Relaxed structures from a DFT study of gaseous HfCl4(PMe3); name: tetrachloro(trimethylphosphine)hafnium

They can include metastable forms and fragments. An ion may have rearranged or come apart. Learned potentials proposed many of the starting structures.

The neutral form of HfCl4(PMe3) (3 C, 4 Cl, 9 H, 1 Hf and 1 P atoms, singlet), relaxed in ωB97X-D3(BJ):
18
pbc="F F F"
Hf -1.168 -1.113 1.865
Cl -2.279 -2.194 3.642
Cl 0.509 -2.716 1.447
Cl -2.951 -0.98 0.328
Cl -0.533 0.875 2.96
C 0.141 -0.841 -1.737
P 0.125 0.12 -0.198
C 1.873 0.48 0.131
C -0.588 1.721 -0.668
H 0.67 -0.303 -2.538
H 0.636 -1.805 -1.552
H -0.895 -1.036 -2.049
H 1.945 1.133 1.013
H 2.398 -0.461 0.351
H 2.348 0.973 -0.73
H -0.559 2.395 0.2
H -1.637 1.574 -0.96
H -0.034 2.175 -1.504

The cation of HfCl4(PMe3) (3 C, 4 Cl, 9 H, 1 Hf and 1 P atoms, charge +1, doublet), relaxed in ωB97X-D3(BJ):
18
pbc="F F F"
Hf -0.707 -1.091 2.539
Cl -1.271 -1.97 4.576
Cl 0.973 -2.334 1.512
Cl -2.537 -1.049 1.101
Cl 0.072 1.092 2.751
C -0.191 -1.07 -1.676
P 0.126 0.193 -0.45
C 1.86 0.623 -0.383
C -0.897 1.636 -0.715
H 0.074 -0.665 -2.668
H 0.422 -1.956 -1.464
H -1.255 -1.342 -1.662
H 2.028 1.368 0.407
H 2.459 -0.275 -0.181
H 2.15 1.049 -1.359
H -0.71 2.374 0.076
H -1.957 1.346 -0.709
H -0.638 2.07 -1.696

The anion of HfCl4(PMe3) (3 C, 4 Cl, 9 H, 1 Hf and 1 P atoms, charge -1, doublet), relaxed in ωB97X-D3(BJ):
18
pbc="F F F"
Hf 0.588 -1.438 -1.914
Cl 2.193 0.431 -2.185
Cl -1.444 -0.381 -2.808
Cl 1.806 -2.712 -0.211
Cl 0.48 -3.303 -3.481
C 1.217 0.294 1.43
P -0.079 0.083 0.165
C -1.514 -0.461 1.155
C -0.515 1.811 -0.223
H 0.894 0.973 2.235
H 2.111 0.698 0.933
H 1.476 -0.69 1.844
H -1.305 -1.465 1.553
H -1.735 0.23 1.986
H -2.386 -0.531 0.488
H 0.338 2.265 -0.748
H -0.75 2.386 0.687
H -1.376 1.812 -0.906

The neutral form of HfCl3(PMe3) (3 C, 3 Cl, 9 H, 1 Hf and 1 P atoms, doublet), relaxed in ωB97X-D3(BJ):
17
pbc="F F F"
Hf -1.48 -2.026 0.488
Cl 0.219 -3.215 -0.676
Cl -3.221 -0.647 -0.357
Cl -2.15 -3.175 2.434
C 1.757 -0.096 0.606
P 0.052 0.073 0.005
C -0.541 1.622 0.742
C 0.245 0.47 -1.76
H 2.21 -0.985 0.144
H 1.75 -0.238 1.696
H 2.353 0.795 0.358
H 0.129 2.459 0.493
H -0.597 1.512 1.834
H -1.552 1.832 0.364
H -0.747 0.668 -2.192
H 0.892 1.348 -1.906
H 0.682 -0.398 -2.274

The cation of HfCl3(PMe3) (3 C, 3 Cl, 9 H, 1 Hf and 1 P atoms, charge +1, singlet), relaxed in ωB97X-D3(BJ):
17
pbc="F F F"
Hf -1.324 -1.855 0.978
Cl -0.243 -3.59 -0.068
Cl -3.387 -1.228 0.192
Cl -0.847 -1.456 3.187
C 1.82 -0.037 0.384
P 0.076 0.107 -0.057
C -0.513 1.707 0.535
C -0.037 0.11 -1.859
H 2.223 -0.989 0.009
H 1.932 -0.008 1.478
H 2.386 0.796 -0.06
H 0.089 2.513 0.091
H -0.428 1.753 1.631
H -1.567 1.844 0.252
H -1.086 0.228 -2.167
H 0.556 0.943 -2.267
H 0.349 -0.839 -2.258

The anion of HfCl3(PMe3) (3 C, 3 Cl, 9 H, 1 Hf and 1 P atoms, charge -1, singlet), relaxed in ωB97X-D3(BJ):
17
pbc="F F F"
Hf -1.471 -2.039 0.62
Cl 0.379 -3.19 -0.498
Cl -3.209 -0.531 -0.217
Cl -2.386 -3.463 2.326
C 1.755 -0.077 0.559
P 0.012 0.016 0.019
C -0.53 1.618 0.71
C 0.251 0.495 -1.752
H 2.21 -0.974 0.113
H 1.781 -0.188 1.652
H 2.318 0.822 0.256
H 0.142 2.436 0.402
H -0.552 1.54 1.806
H -1.552 1.82 0.36
H -0.738 0.699 -2.191
H 0.897 1.378 -1.882
H 0.692 -0.362 -2.284
